Relaxed surfaces of Ta6S (P-1)

Miller indices refer to the conventional cell with roughly a = 5.2 Å, b = 7.5 Å, c = 7.5 Å, alpha = 113.8°, beta = 98.4°, gamma = 109.2°. A slab's termination, or an adsorbate's site, needn't be the most stable one. Unless it was free, the lattice is the bulk crystal's, which may come from another functional.

A (010) slab (4 S and 24 Ta atoms), relaxed in r2SCAN:
28
Lattice="5.2464 0 0 1.0967 7.4683 0 0 0 26.4481" pbc="T T F"
Ta 1.354 2.927 7.706
Ta 4.112 4.335 7.832
S 3.81 6.82 8.011
Ta 4.077 1.482 8.519
Ta 1.466 5.659 8.775
Ta 1.373 0.915 9.72
Ta 2.765 3.482 10.126
Ta 5.386 3.461 10.202
Ta 4.159 6.002 10.413
Ta 4.069 1.193 11.519
Ta 1.48 5.557 11.82
S 1.82 0.11 11.978
Ta 1.547 2.524 12.432
Ta 4.037 3.92 12.753
Ta 4.319 6.435 13.695
Ta 0.465 0.363 14.016
S 5.438 2.778 14.47
Ta 1.628 4.799 14.628
Ta 3.189 1.694 14.929
Ta 4.196 4.353 16.035
Ta 2.969 6.895 16.246
Ta 5.59 6.874 16.322
Ta 0.639 1.972 16.728
Ta 1.643 4.697 17.673
Ta 3.181 1.406 17.929
S 4.545 3.536 18.437
Ta 4.244 6.021 18.616
Ta 1.755 7.429 18.742

A (01-1) slab (4 S and 24 Ta atoms), relaxed in r2SCAN:
28
Lattice="5.2464 0 0 -1.6884 7.4241 0 0 0 26.5708" pbc="T T F"
Ta 2.313 4.446 7.743
Ta -0.202 3.093 7.904
S 0.211 0.676 8.036
Ta -0.22 5.951 8.471
Ta 2.345 1.762 8.959
Ta 2.318 6.542 9.615
Ta 3.712 4.057 10.209
Ta 1.084 4.056 10.268
Ta -0.119 1.589 10.513
Ta -0.198 6.476 11.277
S 3.803 0 11.904
Ta 2.401 2.04 11.947
Ta 2.476 5.096 12.517
Ta -0.22 3.692 12.87
Ta -0.048 1.005 13.7
Ta 0.814 7.025 14.053
Ta 2.578 2.657 14.624
S 1.176 4.697 14.667
Ta 3.488 5.645 15.293
Ta -0.149 3.108 16.058
Ta 3.894 0.64 16.303
Ta 1.266 0.64 16.361
Ta 0.972 5.579 16.956
Ta 2.634 2.935 17.611
Ta 3.51 6.17 18.099
S -0.479 4.021 18.534
Ta -0.066 1.604 18.667
Ta 2.666 0.251 18.828

A (110) slab (16 S and 96 Ta atoms), relaxed in r2SCAN:
112
Lattice="10.5028 0 0 -3.2994 14.7318 0 0 0 27.5491" pbc="T T F"
Ta 10.238 0.039 7.544
Ta 4.805 1.05 8.125
Ta 3.02 8.412 8.089
Ta 8.006 1.342 8.229
Ta 6.476 8.646 8.309
S 8.251 3.836 8.449
S 6.486 11.091 8.385
Ta -0.018 2.634 8.477
Ta -1.653 10.143 8.533
Ta 2.965 3.31 8.682
Ta 1.212 10.616 8.669
Ta 1.92 0.659 8.934
Ta 0.116 8.008 8.917
Ta 5.267 13.198 8.93
S 4.479 5.292 8.962
Ta 6.92 5.903 8.978
S 2.782 12.612 9.007
Ta 5.879 3.19 9.398
Ta 4.183 10.49 9.368
Ta -2.494 12.797 9.623
Ta 2.223 6.207 9.66
Ta 0.539 13.517 9.697
Ta -0.659 5.258 9.85
Ta 4.861 7.613 10.215
Ta 6.538 0.225 10.262
Ta 9.834 0.489 10.412
Ta 8.199 7.871 10.397
Ta 3.857 1.551 10.632
Ta 2.145 8.928 10.632
Ta 8.468 2.825 10.915
Ta 6.821 10.217 10.888
Ta 1.189 2.871 11
Ta -0.492 10.275 11.041
Ta 3.849 4.391 11.402
Ta 2.202 11.754 11.414
S 1.439 5.233 11.7
Ta 6.869 5.229 11.669
Ta 5.208 12.584 11.671
Ta 1.908 0.016 11.803
Ta 0.254 7.406 11.819
S -0.162 12.605 11.793
Ta 5.789 2.467 12.176
Ta 4.126 9.828 12.153
Ta -2.47 12.2 12.616
Ta -0.804 4.818 12.668
S 8.491 6.978 12.699
Ta 3.09 7.058 12.658
S 6.844 14.35 12.701
Ta 1.484 14.408 12.691
Ta 7.795 0.557 12.83
Ta 6.13 7.911 12.808
Ta -0.091 1.98 13.405
Ta 3.093 2.118 13.431
Ta -1.747 9.333 13.422
Ta 1.435 9.461 13.493
Ta 7.697 3.284 13.791
Ta 6.053 10.656 13.758
Ta 1.813 4.478 14.056
Ta 4.995 4.606 14.127
Ta 0.155 11.822 14.118
Ta 3.339 11.959 14.144
Ta 7.621 6.028 14.741
Ta 5.956 13.382 14.719
S 5.26 6.962 14.85
S 3.607 14.321 14.848
Ta 5.718 1.739 14.933
Ta 0.158 6.882 14.891
Ta 4.052 9.122 14.881
Ta -1.535 14.264 14.858
Ta -0.878 4.112 15.396
Ta -2.541 11.473 15.373
Ta 2.994 6.533 15.73
Ta 1.34 13.924 15.746
S 3.41 1.334 15.756
S 1.809 8.706 15.849
Ta 8.542 1.355 15.879
Ta 6.882 8.711 15.88
Ta 1.046 2.186 16.135
Ta -0.601 9.548 16.147
Ta 3.74 3.665 16.508
Ta 2.059 11.068 16.549
Ta 5.282 11.115 16.634
Ta 6.93 3.722 16.661
Ta 1.103 5.011 16.917
Ta -0.609 12.389 16.917
Ta 3.917 13.45 17.137
Ta 5.551 6.068 17.152
Ta 8.89 6.327 17.334
Ta 7.213 13.714 17.287
Ta 3.907 8.681 17.699
Ta 2.709 0.423 17.852
Ta 5.742 1.142 17.926
Ta 1.025 7.732 17.889
Ta 9.567 3.449 18.181
Ta 7.872 10.75 18.151
S 0.466 1.328 18.542
Ta 8.484 0.742 18.619
Ta 3.132 5.931 18.632
Ta 6.831 8.037 18.571
S -1.231 8.648 18.587
Ta 1.328 13.28 18.615
Ta 2.036 3.324 18.88
Ta 0.283 10.63 18.867
Ta 4.901 3.796 19.016
S 5.5 10.103 19.1
Ta 3.266 11.305 19.072
S 7.264 2.849 19.164
Ta 7.275 5.294 19.24
Ta 5.745 12.598 19.32
Ta -1.557 12.89 19.424
Ta 0.228 5.528 19.46
Ta 3.513 13.9 20.005

A (10-1) slab (6 S and 36 Ta atoms), relaxed in r2SCAN with the first 16 atoms held:
42
Lattice="7.5471 0 0 2.778 7.0887 0 0 0 28.4214" pbc="T T F"
Ta 3.944 0.391 11.826
Ta 7.818 3.53 12.023
Ta 3.088 4.998 12.604
S 4.476 7.005 12.72
Ta 4.981 2.88 12.774
S 8.264 5.844 12.827
Ta 6.874 0.762 12.944
Ta 2.143 2.23 13.525
Ta 6.018 5.369 13.722
Ta 4.424 0.878 14.915
Ta 6.946 2.777 15.062
Ta 4.125 3.84 15.06
Ta 8.852 4.903 15.059
Ta 3.827 6.802 15.206
Ta 2.233 2.312 16.399
Ta 6.107 5.45 16.596
S 2.463 3.759 7.697
Ta 1.864 1.405 7.923
S 6.018 4.999 7.971
Ta 6.747 0.685 8.196
Ta 4.784 2.842 8.194
Ta 3.645 5.657 8.809
Ta 3.861 0.11 9.047
Ta 7.769 3.422 9.003
Ta 3.012 3.003 10.412
Ta 8.876 6.048 10.414
Ta 1.11 0.86 10.527
Ta 5.9 1.88 10.453
Ta 5.625 4.799 10.6
S 7.566 1.724 17.246
Ta 8.898 6.871 17.218
Ta 5.182 2.679 17.424
Ta 3.275 4.83 17.394
S 3.751 0.699 17.478
Ta 8.024 4.095 17.977
Ta 1.523 0.151 18.468
Ta 2.669 2.863 19.409
Ta 5.387 4.464 19.483
Ta 7.216 6.538 19.486
Ta 6.856 1.868 19.607
Ta 2.295 5.698 19.8
Ta 7.926 4.094 20.799

A (-221) slab (10 S and 60 Ta atoms), relaxed in r2SCAN:
70
Lattice="7.6588 0 0 2.0369 14.171 0 0 0 25.5511" pbc="T T F"
S 2.56 3.141 6.856
Ta 1.995 8.108 7.961
S 5.338 11.229 8.021
Ta 7.407 0.049 8.144
Ta 4.952 3.796 8.079
Ta 4.736 6.9 8.216
Ta 6.924 9.342 8.248
Ta 2.648 5.167 8.273
Ta 3.038 1.317 8.499
Ta 9.033 11.22 8.499
Ta 6.78 13.191 8.559
Ta 8.04 3.275 8.715
Ta 7.709 6.558 9.019
Ta 3.837 9.621 9.168
Ta 3.897 12.762 9.35
Ta 5.718 1.807 9.826
Ta 0.932 1.047 10.37
S 1.425 5.04 10.388
Ta 5.774 8.055 10.427
Ta 3.03 3.16 10.503
Ta 5.211 5.093 10.452
Ta 8.652 9.054 10.533
Ta 8.664 13.138 10.54
Ta 2.962 7.052 10.636
Ta 6.305 11.022 10.563
S 2.534 11.177 10.721
Ta 3.741 0.202 11.107
Ta 7.626 3.479 11.489
Ta 7.758 6.479 11.957
Ta 3.926 9.701 12.14
Ta 3.436 13.037 12.459
S 7.349 13.071 12.644
Ta 8.716 11.042 12.711
Ta 6.736 0.931 12.768
Ta 1.908 1.887 12.776
Ta 4.738 2.843 12.783
Ta 4.796 6.903 12.841
Ta 6.756 8.973 12.776
S 6.163 4.874 12.907
Ta 2.417 4.908 13.092
Ta 1.926 8.244 13.411
Ta 5.754 11.467 13.594
Ta 3.848 0.296 14.062
Ta 7.733 3.572 14.445
S 3.319 6.768 14.83
Ta 2.89 10.893 14.915
Ta 0.786 0.614 15.048
Ta 4.848 4.808 15.011
Ta 7.207 6.923 14.989
Ta 4.86 8.891 15.018
Ta 7.737 9.89 15.124
Ta 8.3 12.852 15.099
Ta 2.883 2.727 15.181
S 4.427 12.906 15.163
Ta 5.756 1.967 15.725
Ta 1.956 5.183 16.201
Ta 2.015 8.324 16.384
Ta 5.802 11.387 16.532
Ta 3.434 0.499 16.836
Ta 6.731 4.754 16.992
Ta 0.778 2.457 17.052
Ta 4.478 6.726 17.052
Ta 6.588 8.603 17.303
Ta 8.775 11.046 17.335
Ta 3.205 12.779 17.278
Ta 4.067 3.726 17.407
S 8.173 6.716 17.53
Ta 8.559 14.149 17.473
Ta 3.858 9.837 17.591
S 1.255 0.633 18.696

A (1-21) slab (16 S and 96 Ta atoms), relaxed in r2SCAN:
112
Lattice="9.7985 0 0 -3.9366 14.7096 0 0 0 28.4787" pbc="T T F"
S 2.701 0.312 7.322
S 0.692 7.576 7.316
Ta 4.269 13.911 7.645
Ta 5.678 3.12 7.865
Ta 3.693 10.622 7.86
Ta 5.011 0.584 8.231
Ta 2.872 2.678 8.426
Ta 2.863 8.113 8.408
Ta 0.801 10.021 8.444
Ta 1.53 5.482 8.657
Ta -0.585 12.97 8.771
Ta 0.786 0.196 8.945
Ta 4.448 5.348 8.951
Ta 2.424 12.676 8.995
S 7.704 3.03 9.186
Ta -0.94 7.507 9.172
S 5.712 10.252 9.187
Ta 0.322 2.899 9.764
Ta -1.667 10.228 9.848
Ta 5.289 12.625 9.847
Ta 7.56 0.607 9.855
Ta 7.144 5.335 9.886
Ta 5.591 7.882 10.018
Ta 5.268 2.766 10.461
Ta 3.329 10.167 10.474
Ta 2.946 6.951 10.734
Ta 0.971 14.352 10.73
Ta 2.767 4.189 10.823
Ta 0.776 11.579 10.844
Ta 2.553 1.307 10.922
Ta 0.643 8.728 10.992
Ta 0.12 5.609 11.136
Ta -1.856 12.992 11.245
Ta 9.627 0.515 11.73
Ta 7.983 3.093 11.794
Ta 7.678 7.852 11.81
Ta 6.019 10.435 11.848
Ta 5.159 5.482 12.036
Ta 3.209 12.852 12.023
S 5.639 12.794 12.35
S 7.585 5.41 12.36
Ta 1.046 3.112 12.547
Ta -0.908 10.463 12.606
S 4.181 0.764 12.758
S 2.238 8.115 12.789
Ta 6.666 0.781 13.019
Ta 4.716 8.118 13.04
Ta 3.845 3.125 13.205
Ta 1.911 10.496 13.225
Ta 2.218 5.714 13.369
Ta 0.238 13.078 13.388
Ta 1.915 0.614 13.89
Ta -0.463 4.933 14.014
Ta -0.025 7.962 13.984
Ta -2.444 12.257 14.062
Ta 9.137 2.077 14.214
Ta 7.171 9.421 14.265
Ta 5.017 13.951 14.417
Ta 6.534 3.536 14.495
Ta 6.972 6.565 14.464
Ta 4.594 10.884 14.588
Ta 4.291 5.785 15.11
Ta 2.335 13.13 15.091
Ta 4.599 1.003 15.253
Ta 2.664 8.373 15.274
Ta 1.793 3.38 15.439
Ta -0.157 10.717 15.46
S 4.271 3.383 15.69
S 2.328 10.734 15.72
Ta 7.417 1.035 15.872
Ta 5.463 8.386 15.931
S -1.076 6.088 16.119
S -3.066 13.414 16.129
Ta 1.35 6.016 16.443
Ta -0.636 13.356 16.455
Ta 0.49 1.064 16.631
Ta 8.63 3.646 16.669
Ta -1.474 8.405 16.685
Ta 6.681 10.983 16.749
Ta 4.429 13.216 17.234
Ta 6.389 5.889 17.343
Ta 5.866 2.77 17.487
Ta 3.956 10.191 17.557
Ta 1.797 14.629 17.635
Ta 3.563 4.547 17.745
Ta 3.742 7.309 17.656
Ta 1.602 11.855 17.748
Ta 3.181 1.331 18.005
Ta 1.241 8.732 18.018
Ta 0.918 3.617 18.461
Ta 8.177 1.27 18.63
Ta -0.635 6.163 18.592
Ta -1.05 10.891 18.624
Ta -2.716 13.582 18.631
Ta 6.187 8.599 18.714
S 0.797 1.247 19.292
Ta 7.45 3.991 19.306
S -1.195 8.468 19.293
Ta 2.061 6.15 19.527
Ta 5.723 11.302 19.534
Ta 0.149 13.532 19.483
Ta 3.158 13.237 19.708
Ta 4.979 6.016 19.822
Ta 5.709 1.477 20.035
Ta 3.646 3.385 20.071
Ta 3.637 8.82 20.053
Ta 1.499 10.914 20.248
Ta 2.816 0.876 20.618
Ta 0.832 8.378 20.614
Ta -1.696 12.297 20.833
S 5.817 3.922 21.163
S 3.808 11.186 21.157

A (110) slab (8 S and 48 Ta atoms), relaxed in r2SCAN with the first 22 atoms held:
56
Lattice="7.5484 0 0 2.2954 10.2489 0 0 0 27.2224" pbc="T T F"
Ta 4.085 4.663 11.537
Ta 3.963 7.804 11.665
Ta 7.877 1.852 11.792
S 2.68 2.578 11.793
Ta 6.405 6.174 12.193
Ta 2.638 0.248 12.595
S 2.581 9.771 12.594
Ta 1.298 4.544 12.722
Ta 8.725 7.686 12.85
Ta 5.6 0.311 13.366
Ta 6.155 3.454 13.448
Ta 6.024 8.232 13.775
Ta 3.597 2.762 14.101
Ta 4.152 5.905 14.183
Ta 3.322 8.779 14.699
Ta 0.905 1.672 14.827
Ta 7.115 5.968 14.954
S 1.918 6.694 14.955
Ta 3.347 0.042 15.356
S 7.072 3.638 15.756
Ta 1.875 4.364 15.757
Ta 8.085 8.66 15.885
Ta 9.691 10.002 7.517
Ta 7.542 4.883 8.121
Ta 7.989 8.05 8.19
S 5.644 8.761 8.381
Ta 4.889 0.52 8.489
Ta 4.913 3.572 8.706
Ta 7.242 1.995 8.924
Ta 3.308 8.014 8.905
S 3.354 5.486 9.098
Ta 5.706 6.378 9.41
Ta 1.976 0.352 9.589
Ta 1.975 3.478 9.704
Ta 8.728 6.408 10.269
Ta 9.15 9.667 10.376
Ta 6.824 4.079 10.641
Ta 6.584 8.852 10.877
Ta 4.928 1.759 11.008
Ta 5.679 1.498 16.114
Ta 4.829 4.431 16.533
Ta 5.423 7.599 16.649
Ta 2.93 2.153 16.912
Ta 2.864 6.761 17.213
Ta 3.334 10.07 17.315
Ta 7.527 5.771 17.77
Ta 7.795 2.728 17.859
Ta 6.33 10.061 18.155
S 6.407 0.735 18.542
Ta 2.477 4.321 18.642
Ta 8.74 8.465 18.584
Ta 4.802 2.684 18.87
Ta 4.937 5.59 19.046
S 6.446 7.642 19.143
Ta 4.032 8.279 19.212
Ta 2.234 1.391 19.428

A (100) slab (6 S and 36 Ta atoms), relaxed in r2SCAN with the first 16 atoms held:
42
Lattice="7.5484 0 0 3.0577 6.8999 0 0 0 28.6222" pbc="T T F"
Ta 8.725 4.356 11.778
Ta 4.152 2.163 12.147
S 10.13 6.327 12.506
Ta 1.875 0.072 12.84
Ta 7.115 1.865 12.861
Ta 6.024 4.418 12.851
S 1.918 2.51 13.195
Ta 7.896 6.674 13.554
Ta 3.322 4.481 13.923
Ta 8.085 3.832 14.922
Ta 5.393 2.53 15.067
Ta 5.643 5.523 15.199
Ta 2.835 1.616 15.331
Ta 0.143 0.314 15.476
Ta 7.963 6.565 16.475
Ta 3.39 4.372 16.844
S 3.366 4.085 7.527
Ta 8.139 6.799 7.887
Ta 6.905 2.025 8.071
Ta 5.749 4.647 8.166
S 2.702 0.401 8.293
Ta 3.458 6.407 8.471
Ta 8.764 4.403 8.956
Ta 4.131 2.29 9.147
Ta 1.31 1.621 10.199
Ta 6.139 0.35 10.445
Ta 6.411 3.279 10.447
Ta 6.602 6.279 10.55
Ta 3.978 5.01 10.817
S 6.318 1.593 17.272
Ta 1.118 2.26 17.537
Ta 6.331 4.082 17.481
Ta 5.227 6.644 17.598
S 8.666 4.731 17.896
Ta 4.031 1.968 18.186
Ta 10.121 6.621 18.714
Ta 7.244 6.21 19.555
Ta 4.725 4.579 19.681
Ta 6.602 2.389 19.751
Ta 2.168 3.637 19.809
Ta 1.834 0.892 20.054
Ta 4.137 2.012 20.969

A (2-21) slab (10 S and 60 Ta atoms), relaxed in r2SCAN:
70
Lattice="7.6588 0 0 -1.7787 13.7618 0 0 0 26.2369" pbc="T T F"
Ta 1.32 2.569 7.798
Ta 3.072 12.933 8.206
S -1.28 9.918 8.323
Ta -0.01 0.231 8.36
Ta 2.807 6.971 8.405
Ta 0.296 11.761 8.507
Ta 5.601 2.071 8.565
S -0.463 3.946 8.57
Ta 5.776 5.905 8.762
Ta 0.136 7.976 8.796
Ta 2.398 9.969 8.77
Ta 3.326 3.899 9.06
Ta 2.942 0.732 9.182
Ta 4.903 11.501 9.496
Ta 4.879 8.47 9.621
Ta 1.043 5.341 10.049
Ta 0.662 2.251 10.394
S 4.275 2.203 10.692
Ta -0.813 13.082 10.736
Ta 3.877 6.121 10.764
Ta 1.96 8.167 10.84
Ta 2.033 12.057 10.84
Ta 5.839 0.314 10.858
Ta 5.906 3.974 10.865
Ta -0.374 10.101 10.928
S 3.56 10.043 11.061
Ta 6.742 6.891 11.357
Ta 2.847 3.779 11.881
Ta 2.948 0.842 12.203
Ta 4.956 11.519 12.492
Ta 4.491 8.306 12.694
S 0.516 8.304 12.834
Ta -0.043 0.589 13.091
Ta 0.035 4.355 13.094
Ta 4.848 5.353 13.118
Ta 2.002 6.351 13.143
Ta 2.08 10.117 13.146
Ta 0.129 12.234 13.118
S 1.521 2.402 13.403
Ta 5.204 2.4 13.543
Ta 2.961 12.949 13.745
Ta -0.911 9.864 14.034
Ta -0.81 6.927 14.356
Ta 2.954 3.815 14.879
S 6.135 0.663 15.176
Ta 2.411 0.605 15.309
Ta 0.077 2.539 15.397
Ta 3.79 6.732 15.372
Ta 3.857 10.392 15.379
Ta 5.884 12.41 15.397
Ta 5.819 4.585 15.473
S 5.42 8.502 15.544
Ta 1.072 11.386 15.501
Ta 1.374 8.455 15.843
Ta 0.994 5.365 16.188
Ta 4.817 2.236 16.616
Ta 3.014 12.967 16.741
Ta -0.905 9.974 17.055
Ta 6.37 6.807 17.176
Ta 1.901 2.73 17.441
Ta 7.298 0.737 17.467
Ta 3.919 4.801 17.475
S 2.5 6.759 17.667
Ta 4.095 8.634 17.672
Ta -0.038 12.706 17.73
Ta 6.889 3.735 17.832
S 3.317 0.788 17.914
Ta 2.047 10.475 17.877
Ta 4.845 11.535 18.031
Ta 0.717 8.136 18.439

A (1-22) slab (16 S and 96 Ta atoms), relaxed in r2SCAN with the first 46 atoms held:
112
Lattice="10.7426 0 0 -0.6432 16.4527 0 0 0 26.0705" pbc="T T F"
Ta 1.83 2.573 11.117
Ta 1.509 10.799 11.117
Ta 9.585 3.605 11.237
Ta 9.263 11.831 11.237
Ta 7.075 5.004 11.36
Ta 6.753 13.231 11.36
Ta 5.092 7.565 11.629
Ta 4.77 15.791 11.629
Ta 3.602 5.13 11.673
Ta 9.718 6.347 11.651
Ta 3.281 13.356 11.673
Ta 9.397 14.574 11.651
Ta 1.619 7.69 11.943
Ta 1.298 15.917 11.943
Ta 10.174 0.863 12.065
Ta 9.852 9.09 12.065
Ta 7.186 1.896 12.186
Ta 6.864 10.122 12.186
S 5.392 3.689 12.639
S 5.07 11.915 12.639
Ta 4.042 1.683 12.987
Ta 7.757 7.405 13.035
Ta 3.72 9.909 12.987
Ta 7.436 15.632 13.035
Ta 1.052 4.902 13.084
Ta 0.73 13.128 13.084
S 10.445 2.896 13.432
S 10.123 11.122 13.432
Ta 8.65 4.689 13.885
Ta 8.329 12.915 13.885
Ta 5.663 5.721 14.006
Ta 5.341 13.947 14.006
Ta 3.153 7.12 14.128
Ta 2.831 15.347 14.128
Ta 6.118 0.237 14.419
Ta 1.491 1.455 14.398
Ta 10.423 7.245 14.441
Ta 5.796 8.463 14.419
Ta 1.17 9.681 14.398
Ta 10.101 15.472 14.441
Ta 8.761 1.58 14.711
Ta 8.44 9.806 14.711
Ta 6.251 2.979 14.833
Ta 5.93 11.205 14.833
Ta 3.263 4.011 14.954
Ta 2.942 12.238 14.954
Ta 0.762 5.708 7.717
Ta 4.931 11.107 7.756
Ta 0.443 14.006 7.765
S 7.008 6.89 7.924
S 6.666 15.155 7.897
S 9.262 1.139 8.295
S 8.999 9.363 8.342
Ta 2.468 9.718 8.538
Ta 2.559 1.376 8.692
Ta 2.901 4.141 8.742
Ta 0.061 3.001 8.817
Ta -0.217 11.214 8.836
Ta 2.615 12.377 8.758
Ta 5.344 8.619 8.864
Ta 5.609 0.322 8.967
Ta 8.936 5.4 9.013
Ta 8.554 13.605 8.994
Ta 5.244 13.63 9.143
Ta 5.452 5.606 9.318
Ta 2.928 6.9 9.281
Ta 2.648 15.124 9.334
Ta 0.059 7.95 9.396
Ta 7.363 10.933 9.367
Ta -0.355 16.221 9.434
Ta 7.731 2.671 9.511
Ta 7.724 7.887 10.202
Ta 7.355 16.078 10.183
Ta 4.912 2.914 10.277
Ta 0.98 5.256 10.317
Ta 0.647 13.492 10.319
Ta 4.584 11.046 10.396
S 3.722 0.794 10.654
S 3.31 8.977 10.655
S 1.371 5.79 15.417
S 1.141 14.06 15.415
Ta -0.133 11.99 15.674
Ta 4.114 1.328 15.753
Ta 0.182 3.671 15.794
Ta 3.804 9.545 15.752
Ta 7.838 6.959 15.887
Ta 7.469 15.149 15.869
Ta 8.105 3.913 16.56
Ta 4.805 6.815 16.636
Ta 1.803 7.913 16.737
Ta 7.83 12.103 16.704
Ta 4.391 15.087 16.674
Ta 10.384 0.978 16.753
Ta 1.523 16.137 16.79
Ta 9.949 9.407 16.928
Ta 6.9 1.184 17.058
Ta 10.227 6.262 17.103
Ta 6.639 9.432 17.076
Ta 4.667 11.823 17.234
Ta 9.849 14.418 17.206
Ta 2.193 2.444 17.328
Ta 5.032 3.584 17.254
Ta 1.836 10.659 17.313
Ta 2.535 5.208 17.379
Ta 1.982 13.319 17.532
S 6.194 13.674 17.729
S 6.575 5.445 17.775
S 8.185 16.147 18.147
S 8.527 7.882 18.174
Ta 4.007 9.031 18.306
Ta 10.262 11.93 18.315
Ta 4.332 0.876 18.354

A (11-2) slab (16 S and 96 Ta atoms), relaxed in r2SCAN:
112
Lattice="10.5028 0 0 2.3056 15.0517 0 0 0 27.2802" pbc="T T F"
S 10.615 2.891 7.433
Ta 4.094 14.22 7.609
Ta 7.329 5.391 7.958
Ta 9.054 12.824 8.047
Ta 12.397 12.768 8.207
Ta 11.208 5.226 8.291
S 2.11 10.189 8.321
Ta 4.276 11.467 8.385
Ta 2.598 3.474 8.474
Ta 7.3 10.638 8.612
Ta 5.51 3.144 8.707
Ta 4.565 5.77 8.849
Ta 11.424 8.045 8.917
S 8.907 8.668 8.881
Ta 6.219 13.315 8.918
Ta 0.263 0.938 8.953
Ta 8.836 3.463 9.195
Ta 10.255 10.787 9.321
S 8.14 1.076 9.351
Ta 6.717 7.616 9.542
Ta 3.019 0.922 9.553
Ta 5.874 0.027 9.719
Ta 3.801 8.74 9.69
Ta 9.46 6.287 10.092
Ta 10.875 13.651 10.194
Ta 2.268 6.104 10.404
Ta 3.617 13.623 10.423
Ta 6.728 4.973 10.536
Ta 8.14 12.408 10.613
Ta 0.924 3.626 10.785
Ta 2.318 11.141 10.824
Ta 5.492 11.125 10.915
Ta 4.106 3.651 10.98
Ta 6.844 2.21 11.311
Ta 8.198 9.565 11.289
S 4.613 1.237 11.494
S 5.811 8.734 11.472
Ta 9.618 1.236 11.553
Ta 11.152 8.67 11.577
Ta 4.847 6.524 11.779
Ta 6.162 14.005 11.874
Ta 8.755 4.062 12.025
Ta 10.084 11.458 12.103
Ta 2.21 1.478 12.38
Ta 7.912 6.855 12.519
Ta 3.523 9.048 12.487
Ta 9.17 14.338 12.514
Ta 10.769 5.862 12.711
S 2.571 6.808 12.75
Ta 12.031 13.327 12.784
S 3.793 14.231 12.812
Ta 2.883 4.404 13.281
Ta 4.24 11.843 13.314
Ta 6.072 4.399 13.404
Ta 7.394 11.849 13.416
Ta 10.68 3.104 13.584
Ta 12.029 10.64 13.696
Ta 4.812 1.895 13.864
Ta 6.134 9.345 13.876
Ta 7.966 1.901 13.967
Ta 9.323 9.34 13.999
Ta 0.175 0.417 14.497
S 9.636 6.936 14.53
S 10.719 14.564 14.469
Ta 1.437 7.882 14.57
Ta 8.683 4.695 14.793
Ta 4.294 6.888 14.762
Ta 5.342 14.457 14.766
Ta 9.996 12.266 14.9
Ta 2.123 2.285 15.177
Ta 3.451 9.682 15.256
Ta 8.35 14.79 15.406
Ta 7.359 7.219 15.501
Ta 1.054 5.074 15.703
Ta 2.588 12.508 15.728
S 6.396 5.009 15.809
S 7.593 12.507 15.786
Ta 4.008 4.179 15.991
Ta 5.363 11.534 15.969
Ta 8.1 10.093 16.301
Ta 6.714 2.619 16.366
Ta 9.889 2.603 16.456
Ta 11.282 10.118 16.495
Ta 4.066 1.336 16.667
Ta 5.478 8.771 16.744
Ta 8.589 0.12 16.857
Ta 9.939 7.639 16.876
Ta 1.331 0.092 17.086
Ta 2.746 7.457 17.188
Ta 8.405 5.004 17.591
Ta 6.332 13.717 17.561
Ta 5.489 6.128 17.739
Ta 9.187 12.822 17.727
S 4.066 12.668 17.93
Ta 1.951 2.957 17.959
Ta 3.371 10.281 18.085
Ta 11.943 12.806 18.327
Ta 5.987 0.429 18.363
S 3.3 5.076 18.399
Ta 11.285 5.699 18.363
Ta 7.641 7.974 18.431
Ta 6.696 10.599 18.573
Ta 4.906 3.105 18.668
Ta 9.608 10.27 18.806
Ta 7.931 2.276 18.895
S 10.096 3.555 18.96
Ta 11.501 8.518 18.989
Ta 10.312 0.976 19.073
Ta 3.152 0.92 19.233
Ta 4.878 8.353 19.322
Ta 10.418 14.575 19.671
S 12.094 10.853 19.847

A (1-31) slab (10 S and 60 Ta atoms), relaxed in r2SCAN with the first 27 atoms held:
70
Lattice="9.7985 0 0 1.4279 10.0582 0 0 0 26.8988" pbc="T T F"
Ta 4.434 3.788 11.173
Ta 8.572 6.166 11.513
Ta 5.321 0.975 11.599
Ta 3.961 9.538 11.632
S 1.249 6.048 11.774
Ta 7.253 3.578 11.851
Ta 1.294 8.528 12.002
Ta 2.736 2.221 12.415
Ta 5.606 5.972 12.827
Ta 8.017 0.864 12.978
S 5.651 8.452 13.055
Ta 9.949 3.466 13.23
Ta 2.938 4.962 13.197
Ta 8.126 8.334 13.316
Ta 1.038 0.653 13.656
Ta 5.176 3.031 13.995
Ta 10.364 6.403 14.115
Ta 3.353 7.898 14.081
Ta 3.857 0.443 14.333
S 7.651 2.913 14.256
Ta 7.696 5.393 14.484
Ta 10.566 9.144 14.897
Ta 2.21 2.837 15.309
S 2.254 5.317 15.537
Ta 6.048 7.787 15.461
Ta 6.553 0.331 15.712
Ta 9.34 1.827 15.679
Ta 9.618 8.621 7.57
S 4.177 10.028 7.681
S 1.053 4.497 8.014
Ta 1.088 2.019 8.155
Ta 8.333 1.055 8.286
Ta 6.974 9.791 8.488
Ta 4.774 7.721 8.586
Ta 3.537 4.452 8.678
Ta 7.846 7.026 8.656
Ta 5.905 2.66 9.124
Ta 2.138 9.242 9.128
Ta 10.614 6.683 9.343
Ta 8.723 3.854 9.393
Ta 3.281 1.495 9.632
Ta 6.13 5.398 9.825
Ta 9.042 9.141 10.381
S 7.619 1.585 10.537
Ta 1.582 3.983 10.55
Ta 6.37 8.147 10.707
Ta 3.52 6.66 10.757
Ta 0.307 1.347 10.864
Ta 4.718 5.205 15.856
Ta 8.82 7.554 16.143
Ta 3.177 10.011 16.426
Ta 6.915 3.251 16.591
Ta 9.78 4.723 16.57
Ta 1.911 7.364 16.777
S 5.662 9.778 16.781
Ta 4.211 2.21 17.011
Ta 7.114 5.987 17.555
Ta 10.09 9.768 17.656
Ta 2.589 4.663 17.894
Ta 4.594 7.585 17.911
Ta 1.326 2.088 18.133
Ta 7.39 8.759 18.191
Ta 9.756 6.896 18.647
Ta 6.592 1.486 18.702
Ta 8.514 3.676 18.721
Ta 5.472 4.154 18.674
Ta 3.5 0.414 18.993
Ta 2.515 9.332 19.164
S 2.492 6.805 19.312
S 9.098 1.335 19.595
